Relaxed structures from a DFT study of Mn in place of Ti at the 180° domain wall on (100) in tetragonal BaTiO3

They can include metastable forms and reference structures, such as a clean host or a free molecule. Learned potentials proposed many of the starting structures, and made any amorphous part.

The defect with the wall at one place (Ba36MnO108Ti35, net moment 3 μB), relaxed in r2SCAN+rVV10:
180
Lattice="8.3186 0 0 0 7.8106 0 -0.0004 0 35.1627" pbc="T T T"
Ba 4.144 0.019 -0.002
Ba 8.303 0.019 -0.002
O 2.064 1.97 -0.002
O 6.224 1.971 -0.002
Ba 4.144 3.924 -0.002
Ba 8.303 3.924 -0.002
O 2.064 5.876 -0.003
O 6.224 5.876 -0.002
O 2.116 0.018 1.952
O 6.275 0.018 1.952
O 0.103 1.971 1.958
Ti 1.934 1.972 1.956
O 4.262 1.971 1.958
Ti 6.092 1.972 1.956
O 2.115 3.923 1.952
O 6.275 3.923 1.952
O 0.103 5.876 1.958
Ti 1.933 5.877 1.956
O 4.262 5.876 1.958
Ti 6.093 5.877 1.956
Ba 4.088 0.018 3.911
Ba 8.247 0.018 3.911
O 2.112 1.971 3.911
O 6.271 1.971 3.911
Ba 4.088 3.924 3.911
Ba 8.246 3.924 3.911
O 2.112 5.876 3.911
O 6.271 5.876 3.911
O 2.11 0.018 5.867
O 6.269 0.019 5.866
O 0.104 1.971 5.866
Ti 1.929 1.971 5.866
O 4.263 1.971 5.866
Ti 6.088 1.97 5.867
O 2.11 3.924 5.867
O 6.269 3.924 5.866
O 0.104 5.876 5.866
Ti 1.929 5.876 5.866
O 4.263 5.876 5.866
Ti 6.088 5.876 5.866
Ba 4.088 0.018 7.822
Ba 8.247 0.018 7.822
O 2.112 1.971 7.822
O 6.271 1.971 7.821
Ba 4.088 3.924 7.822
Ba 8.247 3.924 7.822
O 2.111 5.876 7.822
O 6.271 5.876 7.821
O 2.116 0.018 9.781
O 6.275 0.018 9.78
O 0.103 1.971 9.774
Ti 1.934 1.971 9.776
O 4.262 1.971 9.774
Ti 6.093 1.972 9.778
O 2.116 3.924 9.781
O 6.275 3.923 9.78
O 0.103 5.876 9.775
Ti 1.933 5.876 9.777
O 4.263 5.876 9.774
Ti 6.093 5.877 9.776
Ba 4.144 0.018 11.735
Ba 8.303 0.02 11.735
O 2.064 1.971 11.735
O 6.224 1.97 11.733
Ba 4.144 3.924 11.735
Ba 8.303 3.924 11.735
O 2.065 5.877 11.737
O 6.225 5.875 11.734
O 2.013 0.018 13.69
O 6.173 0.016 13.688
Ti 2.196 1.971 13.692
O 4.026 1.971 13.694
Ti 6.354 1.973 13.695
O 8.185 1.971 13.695
O 2.013 3.925 13.69
O 6.173 3.923 13.688
Ti 2.195 5.876 13.694
O 4.025 5.876 13.696
Ti 6.356 5.879 13.691
O 8.187 5.876 13.696
Ba 0.041 0.02 15.648
Ba 4.201 0.017 15.648
O 2.018 1.971 15.646
O 6.172 1.97 15.644
Ba 0.041 3.923 15.648
Ba 4.201 3.926 15.648
O 6.179 5.875 15.647
O 2.022 5.877 15.656
O 2.019 0.018 17.601
O 6.177 0.015 17.601
Ti 2.207 1.971 17.597
O 4.027 1.971 17.601
Ti 6.351 1.972 17.605
O 8.177 1.971 17.598
O 2.02 3.924 17.601
O 6.176 3.926 17.6
Ti 2.2 5.877 17.611
O 4.026 5.877 17.602
Ti 6.359 5.877 17.597
O 8.187 5.876 17.602
Ba 0.053 0.021 19.543
O 2.01 1.971 19.548
Ba 0.054 3.922 19.543
O 6.17 1.971 19.551
Ba 4.181 3.946 19.572
O 2.025 5.876 19.58
O 6.186 5.876 19.56
Ba 4.183 7.808 19.572
O 6.198 0.008 21.493
Ti 2.196 1.969 21.493
O 4.024 1.97 21.493
Ti 6.362 1.972 21.493
O 8.191 1.971 21.492
O 2.034 3.949 21.492
O 6.197 3.934 21.493
Mn 2.129 5.875 21.493
O 3.931 5.876 21.493
Ti 6.414 5.877 21.492
O 8.243 5.876 21.492
O 2.032 7.804 21.492
Ba 0.052 0.021 23.442
O 2.009 1.97 23.436
O 6.171 1.971 23.435
Ba 0.053 3.922 23.442
Ba 4.181 3.946 23.413
O 2.023 5.876 23.405
O 6.186 5.876 23.426
Ba 4.183 7.808 23.414
O 2.019 0.017 25.383
O 6.177 0.015 25.385
Ti 2.207 1.973 25.388
O 4.026 1.971 25.384
Ti 6.351 1.973 25.381
O 8.177 1.972 25.389
O 2.02 3.923 25.383
O 6.176 3.926 25.385
Ti 2.2 5.878 25.374
O 4.025 5.877 25.382
Ti 6.359 5.878 25.387
O 8.187 5.876 25.383
Ba 0.042 0.021 27.337
Ba 4.201 0.017 27.337
O 2.017 1.97 27.339
O 6.17 1.97 27.341
Ba 0.042 3.924 27.337
Ba 4.2 3.927 27.337
O 2.022 5.876 27.328
O 6.177 5.875 27.339
O 2.018 0.017 29.291
O 6.178 0.016 29.294
Ti 2.2 1.973 29.293
O 4.024 1.971 29.294
Ti 6.358 1.974 29.29
O 8.184 1.971 29.292
O 2.019 3.924 29.291
O 6.178 3.923 29.294
Ti 2.2 5.878 29.291
O 4.024 5.876 29.292
Ti 6.361 5.879 29.293
O 8.186 5.876 29.291
Ba 0.04 0.02 31.247
Ba 4.201 0.019 31.248
O 2.016 1.97 31.247
O 6.176 1.97 31.249
Ba 0.041 3.924 31.247
Ba 4.201 3.925 31.248
O 2.017 5.876 31.245
O 6.178 5.876 31.248
O 2.013 0.018 33.206
O 6.172 0.018 33.207
Ti 2.195 1.973 33.203
O 4.025 1.971 33.2
Ti 6.355 1.972 33.202
O 8.185 1.971 33.2
O 2.013 3.923 33.206
O 6.172 3.924 33.207
Ti 2.195 5.878 33.202
O 4.025 5.877 33.2
Ti 6.355 5.877 33.203
O 8.185 5.876 33.2

The defect with the wall at one place (Ba36MnO108Ti35, net moment 3 μB), relaxed in r2SCAN+rVV10:
180
Lattice="8.3186 0 0 0 7.8106 0 -0.0004 0 35.1627" pbc="T T T"
Ba 4.144 0.02 0.012
Ba 8.303 0.019 0.011
O 2.065 1.971 0.012
O 6.224 1.971 0.01
Ba 4.144 3.924 0.011
Ba 8.303 3.925 0.011
O 2.064 5.876 0.014
O 6.223 5.876 0.011
O 2.116 0.018 1.967
O 6.275 0.018 1.964
O 0.104 1.971 1.97
Ti 1.933 1.973 1.968
O 4.263 1.971 1.972
Ti 6.094 1.972 1.972
O 2.116 3.924 1.968
O 6.275 3.925 1.964
O 0.104 5.877 1.972
Ti 1.934 5.878 1.97
O 4.261 5.877 1.973
Ti 6.091 5.877 1.967
Ba 4.088 0.02 3.925
Ba 8.247 0.017 3.925
O 2.111 1.971 3.924
O 6.276 1.972 3.921
Ba 4.088 3.923 3.925
Ba 8.247 3.926 3.925
O 2.107 5.877 3.934
O 6.269 5.877 3.924
O 2.109 0.019 5.879
O 6.271 0.017 5.877
O 0.102 1.972 5.878
Ti 1.922 1.971 5.873
O 4.27 1.972 5.874
Ti 6.097 1.971 5.882
O 2.109 3.925 5.879
O 6.271 3.927 5.877
O 0.104 5.877 5.879
Ti 1.929 5.876 5.887
O 4.261 5.877 5.879
Ti 6.088 5.876 5.874
Ba 4.076 0.021 7.82
O 2.119 1.972 7.826
O 6.277 1.971 7.827
Ba 4.076 3.922 7.819
Ba 8.266 3.946 7.848
O 6.262 5.876 7.837
Ba 8.266 7.807 7.849
O 2.104 5.877 7.857
O 6.25 0.007 9.769
O 0.105 1.972 9.769
Ti 1.933 1.973 9.769
O 4.257 1.972 9.769
Ti 6.085 1.972 9.769
O 2.097 3.949 9.77
O 6.25 3.934 9.769
O 0.198 5.877 9.769
Mn 2 5.878 9.769
O 4.204 5.877 9.769
Ti 6.033 5.878 9.769
O 2.096 7.805 9.77
Ba 4.076 0.022 11.719
O 2.119 1.972 11.714
O 6.277 1.97 11.711
Ba 4.076 3.923 11.719
Ba 8.265 3.946 11.69
O 2.104 5.877 11.682
O 6.262 5.875 11.702
Ba 8.266 7.808 11.69
O 2.109 0.019 13.66
O 6.271 0.014 13.661
O 0.102 1.971 13.661
Ti 1.922 1.971 13.665
O 4.27 1.971 13.664
Ti 6.097 1.975 13.657
O 2.109 3.926 13.66
O 6.271 3.925 13.661
O 0.103 5.877 13.659
Ti 1.929 5.876 13.651
O 4.261 5.877 13.66
Ti 6.088 5.88 13.664
Ba 4.087 0.021 15.613
Ba 8.246 0.017 15.613
O 2.112 1.972 15.615
O 6.276 1.97 15.618
Ba 4.087 3.924 15.613
Ba 8.246 3.926 15.613
O 2.107 5.878 15.605
O 6.27 5.875 15.615
O 2.11 0.019 17.568
O 6.269 0.017 17.57
O 0.104 1.971 17.57
Ti 1.928 1.971 17.57
O 4.264 1.972 17.569
Ti 6.089 1.973 17.566
O 2.11 3.925 17.568
O 6.269 3.924 17.571
O 0.104 5.877 17.568
Ti 1.929 5.877 17.567
O 4.261 5.877 17.568
Ti 6.087 5.878 17.57
Ba 4.088 0.02 19.524
Ba 8.247 0.019 19.524
O 2.112 1.972 19.524
O 6.271 1.971 19.525
Ba 4.088 3.924 19.524
Ba 8.247 3.924 19.524
O 2.111 5.877 19.522
O 6.27 5.876 19.524
O 2.116 0.018 21.483
O 6.275 0.018 21.484
O 0.104 1.972 21.477
Ti 1.934 1.973 21.479
O 4.262 1.971 21.477
Ti 6.093 1.972 21.477
O 2.116 3.924 21.483
O 6.275 3.924 21.484
O 0.103 5.877 21.477
Ti 1.934 5.878 21.478
O 4.262 5.877 21.477
Ti 6.092 5.877 21.479
Ba 4.144 0.02 23.437
Ba 8.303 0.02 23.437
O 2.064 1.971 23.437
O 6.224 1.971 23.438
Ba 4.144 3.924 23.437
Ba 8.303 3.925 23.437
O 2.064 5.876 23.437
O 6.224 5.876 23.437
O 2.013 0.018 25.392
O 6.173 0.018 25.392
Ti 2.195 1.973 25.395
O 4.025 1.972 25.398
Ti 6.355 1.973 25.395
O 8.185 1.972 25.398
O 2.013 3.923 25.392
O 6.173 3.923 25.392
Ti 2.195 5.878 25.395
O 4.026 5.877 25.398
Ti 6.355 5.879 25.395
O 8.185 5.877 25.398
Ba 4.201 0.02 27.35
Ba 0.041 3.925 27.35
Ba 4.201 3.925 27.35
Ba 0.041 0.02 27.35
O 2.017 1.971 27.351
O 6.176 1.97 27.351
O 2.017 5.876 27.351
O 6.176 5.875 27.351
O 2.018 0.018 29.306
O 6.178 0.017 29.306
Ti 2.2 1.974 29.305
O 4.024 1.971 29.306
Ti 6.36 1.974 29.306
O 8.184 1.971 29.306
O 2.018 3.923 29.306
O 6.178 3.923 29.306
Ti 2.2 5.879 29.305
O 4.024 5.877 29.306
Ti 6.359 5.88 29.305
O 8.184 5.877 29.306
Ba 0.041 0.02 31.261
Ba 4.2 0.02 31.261
O 2.017 1.97 31.261
O 6.176 1.97 31.26
Ba 0.041 3.925 31.261
Ba 4.2 3.925 31.261
O 2.017 5.876 31.262
O 6.176 5.876 31.261
O 2.013 0.018 33.221
O 6.172 0.018 33.219
Ti 2.195 1.973 33.215
O 4.025 1.972 33.213
Ti 6.355 1.973 33.217
O 8.185 1.972 33.214
O 2.013 3.923 33.221
O 6.172 3.924 33.219
Ti 2.195 5.879 33.216
O 4.025 5.877 33.214
Ti 6.354 5.878 33.215
O 8.185 5.877 33.214

The defect with the wall at one place (Ba36MnO108Ti35, net moment 3 μB), relaxed in r2SCAN+rVV10:
180
Lattice="8.3186 0 0 0 7.8106 0 -0.0004 0 35.1627" pbc="T T T"
Ba 4.146 0.02 0.001
Ba 8.305 0.02 0.001
O 2.066 1.971 0.002
O 6.225 1.972 0.001
Ba 4.146 3.925 0.001
Ba 8.305 3.925 0.001
O 2.066 5.877 0.002
O 6.225 5.877 0.002
O 2.117 0.019 1.957
O 6.276 0.019 1.956
O 0.105 1.972 1.962
Ti 1.935 1.973 1.959
O 4.263 1.972 1.962
Ti 6.094 1.973 1.96
O 2.117 3.924 1.957
O 6.276 3.924 1.956
O 0.105 5.877 1.962
Ti 1.935 5.878 1.959
O 4.263 5.877 1.962
Ti 6.094 5.878 1.959
Ba 4.089 0.02 3.914
Ba 8.248 0.02 3.914
O 2.113 1.972 3.915
O 6.272 1.972 3.914
Ba 4.089 3.925 3.914
Ba 8.248 3.925 3.914
O 2.113 5.877 3.916
O 6.272 5.877 3.915
O 2.112 0.019 5.871
O 6.271 0.019 5.87
O 0.106 1.972 5.87
Ti 1.93 1.972 5.869
O 4.264 1.972 5.87
Ti 6.089 1.972 5.871
O 2.112 3.925 5.871
O 6.271 3.925 5.87
O 0.105 5.878 5.87
Ti 1.93 5.877 5.869
O 4.265 5.878 5.87
Ti 6.089 5.877 5.869
Ba 4.089 0.019 7.826
Ba 8.248 0.02 7.826
O 2.113 1.972 7.826
O 6.272 1.972 7.824
Ba 4.089 3.925 7.826
Ba 8.248 3.924 7.826
O 2.112 5.878 7.829
O 6.273 5.877 7.825
O 2.117 0.019 9.786
O 6.276 0.018 9.783
O 0.106 1.972 9.777
Ti 1.936 1.972 9.779
O 4.262 1.972 9.776
Ti 6.092 1.973 9.782
O 2.117 3.926 9.786
O 6.276 3.925 9.783
O 0.106 5.877 9.781
Ti 1.936 5.878 9.781
O 4.264 5.877 9.778
Ti 6.094 5.878 9.778
Ba 4.146 0.018 11.74
Ba 8.304 0.022 11.738
O 2.067 1.973 11.737
O 6.221 1.971 11.735
Ba 4.146 3.927 11.74
Ba 8.304 3.923 11.738
O 2.069 5.878 11.748
O 6.227 5.876 11.738
O 2.015 0.02 13.692
O 6.172 0.015 13.69
Ti 2.204 1.971 13.69
O 4.029 1.972 13.697
Ti 6.347 1.975 13.699
O 8.179 1.972 13.694
O 2.015 3.926 13.692
O 6.172 3.926 13.69
Ti 2.196 5.877 13.704
O 4.028 5.877 13.699
Ti 6.356 5.88 13.69
O 8.189 5.877 13.698
Ba 0.054 0.022 15.636
O 2.012 1.974 15.643
O 6.173 1.971 15.645
Ba 0.054 3.923 15.636
Ba 4.182 3.947 15.665
O 2.026 5.878 15.674
O 6.188 5.876 15.654
Ba 4.183 7.808 15.665
O 6.199 0.008 17.587
Ti 2.197 1.972 17.587
O 4.025 1.973 17.587
Ti 6.364 1.973 17.587
O 8.192 1.973 17.587
O 6.199 3.935 17.587
O 2.033 3.95 17.586
Mn 2.13 5.877 17.586
O 3.932 5.878 17.587
Ti 6.416 5.878 17.586
O 8.245 5.878 17.587
O 2.033 7.806 17.586
Ba 0.054 0.022 19.536
O 2.011 1.973 19.53
O 6.171 1.972 19.529
Ba 0.054 3.922 19.536
Ba 4.183 3.947 19.507
O 2.025 5.878 19.5
O 6.187 5.877 19.52
Ba 4.183 7.808 19.507
O 2.021 0.019 21.477
O 6.178 0.017 21.479
Ti 2.208 1.973 21.483
O 4.028 1.972 21.478
Ti 6.352 1.972 21.475
O 8.178 1.972 21.482
O 2.021 3.925 21.477
O 6.178 3.927 21.479
Ti 2.2 5.878 21.468
O 4.026 5.877 21.476
Ti 6.36 5.878 21.481
O 8.188 5.877 21.477
Ba 0.043 0.021 23.431
Ba 4.202 0.018 23.43
O 2.018 1.972 23.432
O 6.172 1.972 23.435
Ba 0.043 3.924 23.431
Ba 4.202 3.927 23.43
O 2.022 5.877 23.422
O 6.179 5.877 23.432
O 2.02 0.018 25.384
O 6.18 0.018 25.388
Ti 2.202 1.973 25.387
O 4.026 1.972 25.388
Ti 6.36 1.973 25.384
O 8.185 1.972 25.386
O 2.02 3.925 25.384
O 6.18 3.925 25.388
Ti 2.201 5.878 25.384
O 4.026 5.877 25.385
Ti 6.362 5.879 25.388
O 8.187 5.877 25.385
Ba 0.043 0.021 27.34
Ba 4.203 0.02 27.341
O 2.017 1.971 27.341
O 6.176 1.971 27.342
Ba 0.043 3.925 27.34
Ba 4.203 3.926 27.341
O 2.018 5.877 27.339
O 6.178 5.876 27.341
O 2.02 0.018 29.296
O 6.179 0.018 29.297
Ti 2.201 1.974 29.296
O 4.026 1.972 29.296
Ti 6.361 1.975 29.295
O 8.186 1.972 29.296
O 2.02 3.924 29.296
O 6.179 3.924 29.297
Ti 2.201 5.879 29.295
O 4.026 5.877 29.296
Ti 6.361 5.88 29.296
O 8.186 5.877 29.296
Ba 0.042 0.02 31.251
Ba 4.202 0.02 31.251
O 2.018 1.971 31.251
O 6.178 1.971 31.251
Ba 0.042 3.925 31.251
Ba 4.202 3.925 31.251
O 2.019 5.877 31.251
O 6.178 5.876 31.251
O 2.014 0.019 33.21
O 6.174 0.019 33.21
Ti 2.196 1.973 33.206
O 4.027 1.972 33.204
Ti 6.356 1.973 33.206
O 8.186 1.972 33.204
O 2.014 3.924 33.21
O 6.174 3.924 33.21
Ti 2.196 5.879 33.206
O 4.027 5.877 33.204
Ti 6.356 5.878 33.206
O 8.186 5.877 33.204

The defect with the wall at one place (Ba36MnO108Ti35, net moment 3 μB), relaxed in r2SCAN+rVV10:
180
Lattice="8.3186 0 0 0 7.8106 0 -0.0004 0 35.1627" pbc="T T T"
Ba 4.146 0.02 0.001
Ba 8.304 0.02 0.002
O 2.066 1.972 0.002
O 6.225 1.972 0.002
Ba 4.146 3.925 0.001
Ba 8.304 3.925 0.002
O 2.066 5.877 0.002
O 6.225 5.877 0.002
O 2.117 0.019 1.957
O 6.276 0.019 1.956
O 0.105 1.972 1.962
Ti 1.935 1.973 1.959
O 4.263 1.972 1.962
Ti 6.094 1.972 1.96
O 2.117 3.925 1.957
O 6.276 3.925 1.956
O 0.105 5.877 1.962
Ti 1.935 5.878 1.959
O 4.263 5.877 1.962
Ti 6.094 5.878 1.959
Ba 4.089 0.02 3.915
Ba 8.248 0.02 3.914
O 2.113 1.972 3.916
O 6.272 1.972 3.914
Ba 4.089 3.925 3.915
Ba 8.248 3.925 3.914
O 2.113 5.877 3.916
O 6.272 5.877 3.915
O 2.111 0.019 5.871
O 6.27 0.019 5.87
O 0.106 1.972 5.87
Ti 1.93 1.972 5.869
O 4.264 1.972 5.87
Ti 6.089 1.972 5.872
O 2.111 3.925 5.871
O 6.271 3.925 5.87
O 0.106 5.878 5.871
Ti 1.93 5.877 5.869
O 4.264 5.878 5.871
Ti 6.089 5.877 5.869
Ba 4.088 0.02 7.825
Ba 8.247 0.02 7.825
O 2.114 1.972 7.826
O 6.274 1.972 7.823
Ba 4.088 3.925 7.825
Ba 8.247 3.924 7.825
O 2.113 5.878 7.828
O 6.273 5.877 7.825
O 2.112 0.019 9.783
O 6.271 0.018 9.779
O 0.106 1.972 9.78
Ti 1.931 1.972 9.778
O 4.264 1.972 9.778
Ti 6.088 1.973 9.783
O 2.112 3.926 9.783
O 6.271 3.925 9.779
O 0.106 5.877 9.781
Ti 1.93 5.877 9.779
O 4.264 5.877 9.781
Ti 6.089 5.878 9.778
Ba 4.09 0.019 11.736
Ba 8.248 0.02 11.736
O 2.118 1.972 11.732
O 6.268 1.971 11.732
Ba 4.09 3.926 11.736
Ba 8.248 3.925 11.736
O 2.111 5.878 11.747
O 6.272 5.877 11.734
O 2.121 0.018 13.695
O 6.274 0.018 13.69
O 0.113 1.972 13.679
Ti 1.944 1.972 13.681
O 4.255 1.972 13.687
Ti 6.081 1.973 13.694
O 2.121 3.927 13.695
O 6.274 3.925 13.69
O 0.109 5.877 13.687
Ti 1.941 5.877 13.696
O 4.263 5.877 13.689
Ti 6.094 5.878 13.685
Ba 0 0.023 15.631
O 2.061 1.972 15.642
O 6.225 1.972 15.639
Ba 0 3.921 15.631
O 6.235 5.877 15.647
Ba 4.127 3.947 15.664
O 2.056 5.877 15.675
Ba 4.127 7.808 15.664
O 6.193 0.009 17.581
Ti 2.194 1.972 17.585
O 4.028 1.972 17.588
Ti 6.36 1.973 17.587
O 8.194 1.972 17.589
O 2.029 3.949 17.584
O 6.193 3.935 17.581
Mn 2.129 5.878 17.584
O 3.935 5.877 17.588
Ti 6.411 5.878 17.586
O 8.243 5.877 17.588
O 2.029 7.805 17.584
Ba 0.054 0.022 19.535
O 2.013 1.972 19.532
O 6.174 1.972 19.528
Ba 0.054 3.923 19.535
Ba 4.183 3.946 19.507
O 2.025 5.877 19.499
O 6.187 5.877 19.519
Ba 4.183 7.809 19.507
O 2.021 0.019 21.477
O 6.178 0.017 21.478
Ti 2.209 1.972 21.482
O 4.029 1.972 21.478
Ti 6.353 1.973 21.475
O 8.179 1.972 21.482
O 2.021 3.925 21.477
O 6.178 3.927 21.478
Ti 2.201 5.878 21.466
O 4.027 5.877 21.476
Ti 6.361 5.878 21.482
O 8.188 5.877 21.477
Ba 0.043 0.021 23.43
Ba 4.202 0.018 23.43
O 2.018 1.972 23.433
O 6.173 1.972 23.435
Ba 0.043 3.924 23.43
Ba 4.202 3.927 23.43
O 2.023 5.877 23.422
O 6.179 5.877 23.431
O 2.02 0.018 25.384
O 6.18 0.018 25.387
Ti 2.202 1.973 25.387
O 4.026 1.972 25.387
Ti 6.36 1.973 25.384
O 8.185 1.972 25.386
O 2.02 3.925 25.384
O 6.18 3.925 25.387
Ti 2.201 5.878 25.384
O 4.026 5.877 25.385
Ti 6.362 5.878 25.388
O 8.187 5.877 25.385
Ba 0.043 0.02 27.34
Ba 4.203 0.02 27.341
O 2.017 1.972 27.341
O 6.176 1.972 27.342
Ba 0.043 3.925 27.34
Ba 4.203 3.925 27.341
O 2.018 5.877 27.339
O 6.178 5.877 27.341
O 2.02 0.019 29.296
O 6.18 0.018 29.297
Ti 2.201 1.973 29.296
O 4.026 1.972 29.296
Ti 6.361 1.973 29.294
O 8.186 1.972 29.296
O 2.02 3.924 29.296
O 6.18 3.924 29.297
Ti 2.201 5.879 29.295
O 4.026 5.877 29.295
Ti 6.361 5.879 29.296
O 8.186 5.877 29.296
Ba 0.042 0.02 31.251
Ba 4.202 0.02 31.251
O 2.018 1.972 31.251
O 6.178 1.972 31.252
Ba 0.042 3.925 31.251
Ba 4.202 3.925 31.251
O 2.019 5.877 31.251
O 6.178 5.877 31.251
O 2.014 0.019 33.21
O 6.174 0.019 33.21
Ti 2.196 1.973 33.206
O 4.027 1.972 33.204
Ti 6.356 1.973 33.206
O 8.187 1.972 33.204
O 2.014 3.924 33.21
O 6.174 3.924 33.21
Ti 2.196 5.878 33.205
O 4.027 5.877 33.204
Ti 6.356 5.878 33.206
O 8.186 5.877 33.204

The defect with the wall at one place (Ba36MnO108Ti35, net moment 3 μB), relaxed in r2SCAN+rVV10:
180
Lattice="8.3186 0 0 0 7.8106 0 -0.0004 0 35.1627" pbc="T T T"
Ba 4.145 0.02 0.002
Ba 8.304 0.02 0.002
O 2.065 1.971 0.002
O 6.224 1.972 0.002
Ba 4.145 3.925 0.002
Ba 8.304 3.925 0.002
O 2.065 5.877 0.002
O 6.224 5.877 0.002
O 2.116 0.019 1.957
O 6.276 0.019 1.956
O 0.104 1.972 1.963
Ti 1.934 1.973 1.96
O 4.263 1.972 1.963
Ti 6.093 1.973 1.961
O 2.116 3.924 1.957
O 6.275 3.925 1.956
O 0.104 5.877 1.963
Ti 1.934 5.878 1.96
O 4.263 5.877 1.963
Ti 6.093 5.878 1.96
Ba 4.088 0.02 3.915
Ba 8.247 0.019 3.915
O 2.112 1.972 3.916
O 6.271 1.972 3.915
Ba 4.088 3.925 3.915
Ba 8.247 3.925 3.915
O 2.112 5.877 3.917
O 6.271 5.877 3.916
O 2.111 0.02 5.871
O 6.27 0.019 5.87
O 0.105 1.972 5.871
Ti 1.929 1.972 5.87
O 4.263 1.972 5.871
Ti 6.088 1.972 5.872
O 2.111 3.925 5.871
O 6.27 3.925 5.87
O 0.104 5.878 5.871
Ti 1.929 5.877 5.871
O 4.263 5.877 5.871
Ti 6.088 5.877 5.87
Ba 4.087 0.02 7.826
Ba 8.247 0.019 7.825
O 2.113 1.972 7.826
O 6.273 1.972 7.824
Ba 4.087 3.924 7.826
Ba 8.247 3.925 7.825
O 2.112 5.878 7.828
O 6.271 5.877 7.826
O 2.11 0.019 9.783
O 6.269 0.018 9.779
O 0.105 1.972 9.779
Ti 1.929 1.972 9.779
O 4.264 1.972 9.781
Ti 6.09 1.973 9.783
O 2.11 3.926 9.783
O 6.269 3.925 9.779
O 0.105 5.877 9.781
Ti 1.929 5.877 9.782
O 4.262 5.877 9.782
Ti 6.087 5.878 9.778
Ba 4.088 0.021 11.736
Ba 8.247 0.017 11.736
O 2.112 1.973 11.734
O 6.277 1.971 11.732
Ba 4.088 3.924 11.736
Ba 8.247 3.927 11.736
O 2.108 5.878 11.745
O 6.271 5.876 11.735
O 2.11 0.02 13.69
O 6.271 0.015 13.689
O 0.102 1.972 13.688
Ti 1.922 1.971 13.684
O 4.271 1.972 13.684
Ti 6.097 1.974 13.691
O 2.11 3.926 13.69
O 6.271 3.926 13.689
O 0.104 5.877 13.691
Ti 1.93 5.877 13.699
O 4.261 5.877 13.69
Ti 6.089 5.88 13.684
Ba 4.076 0.022 15.631
O 2.118 1.974 15.635
O 6.276 1.97 15.639
Ba 4.076 3.923 15.631
O 6.262 5.876 15.648
Ba 8.267 3.946 15.66
O 2.106 5.878 15.668
Ba 8.267 7.808 15.66
O 6.257 0.008 17.585
O 0.103 1.973 17.578
Ti 1.937 1.972 17.581
O 4.256 1.973 17.577
Ti 6.09 1.973 17.579
O 6.257 3.934 17.585
O 2.102 3.95 17.583
O 0.196 5.878 17.579
Mn 2.002 5.878 17.582
O 4.206 5.878 17.579
Ti 6.038 5.878 17.58
O 2.102 7.806 17.583
Ba 4.132 0.023 19.535
O 2.07 1.973 19.525
O 6.225 1.971 19.528
Ba 0.004 3.947 19.503
Ba 4.131 3.921 19.535
O 2.075 5.878 19.493
O 6.214 5.877 19.52
Ba 0.004 7.808 19.503
O 2.01 0.018 21.472
O 6.175 0.019 21.477
Ti 2.187 1.972 21.485
O 4.018 1.972 21.488
Ti 6.368 1.972 21.473
O 8.195 1.972 21.48
O 2.01 3.926 21.472
O 6.175 3.925 21.477
Ti 2.19 5.878 21.47
O 4.023 5.877 21.48
Ti 6.356 5.878 21.481
O 8.186 5.877 21.478
Ba 0.041 0.019 23.431
Ba 4.202 0.02 23.43
O 2.013 1.972 23.435
O 6.181 1.972 23.435
Ba 0.041 3.926 23.431
Ba 4.202 3.925 23.43
O 2.02 5.877 23.421
O 6.177 5.877 23.433
O 2.019 0.018 25.385
O 6.179 0.018 25.388
Ti 2.2 1.973 25.389
O 4.024 1.972 25.387
Ti 6.361 1.973 25.384
O 8.186 1.972 25.389
O 2.019 3.925 25.385
O 6.179 3.925 25.388
Ti 2.201 5.879 25.387
O 4.025 5.877 25.386
Ti 6.361 5.879 25.388
O 8.186 5.877 25.386
Ba 0.042 0.02 27.341
Ba 4.202 0.021 27.341
O 2.017 1.971 27.342
O 6.176 1.971 27.343
Ba 0.042 3.926 27.341
Ba 4.202 3.925 27.341
O 2.018 5.877 27.339
O 6.176 5.876 27.342
O 2.019 0.018 29.297
O 6.179 0.018 29.297
Ti 2.201 1.974 29.297
O 4.025 1.972 29.297
Ti 6.36 1.975 29.295
O 8.185 1.972 29.297
O 2.019 3.924 29.297
O 6.179 3.924 29.297
Ti 2.201 5.879 29.297
O 4.025 5.877 29.296
Ti 6.361 5.88 29.297
O 8.185 5.877 29.297
Ba 0.042 0.021 31.252
Ba 4.202 0.021 31.252
O 2.018 1.971 31.252
O 6.177 1.971 31.252
Ba 0.042 3.925 31.252
Ba 4.202 3.925 31.252
O 2.018 5.877 31.251
O 6.177 5.876 31.252
O 2.014 0.019 33.211
O 6.173 0.019 33.211
Ti 2.196 1.974 33.207
O 4.026 1.972 33.205
Ti 6.356 1.973 33.206
O 8.186 1.972 33.205
O 2.014 3.924 33.211
O 6.173 3.924 33.211
Ti 2.196 5.879 33.207
O 4.026 5.877 33.205
Ti 6.356 5.878 33.207
O 8.186 5.877 33.205
